Relaxed crystal structures

Cs2S3 (Cmc21), relaxed in HSE06:
{"group": "Cmc2_1", "cell": {"a": 7.802, "b": 11.109, "c": 8.349}, "sites": [["Cs", "4a", 0, 0.0776, 0], ["Cs", "4a", 0, 0.3941, 0.7702], ["S", "4a", 0, 0.3001, 0.2935], ["S", "8b", 0.2152, 0.3401, 0.157]]}

LiTaO3 (R-3), relaxed in HSE06:
{"group": "R-3", "cell": {"a": 5.215, "c": 14.335}, "sites": [["Li", "6c", 0, 0, 0.1409], ["Ta", "6c", 0, 0, 0.3512], ["O", "18f", 0.0317, 0.3176, 0.2568]]}

CsNaS3 (Cmc21), relaxed in HSE06:
{"group": "Cmc2_1", "cell": {"a": 7.399, "b": 9.785, "c": 8.05}, "sites": [["Cs", "4a", 0, 0.0113, 0], ["Na", "4a", 0, 0.3519, 0.4534], ["S", "4a", 0, 0.3437, 0.8877], ["S", "8b", 0.221, 0.2796, 0.7498]]}

Li2Se2 (P-1), relaxed in HSE06:
{"group": "P-1", "cell": {"a": 4.375, "b": 4.562, "c": 5.372, "alpha": 107.89, "beta": 96.78, "gamma": 119.38}, "sites": [["Li", "2i", 0.1408, 0.3959, 0.2437], ["Se", "2i", 0.445, 0.0316, 0.2205]]}

Li2Se2 (P63/mmc), relaxed in HSE06:
{"group": "P6_3/mmc", "cell": {"a": 4.192, "c": 10.188}, "sites": [["Li", "2a", 0, 0, 0], ["Li", "2c", "1/3", "2/3", 0.25], ["Se", "4f", "1/3", "2/3", 0.6314]]}
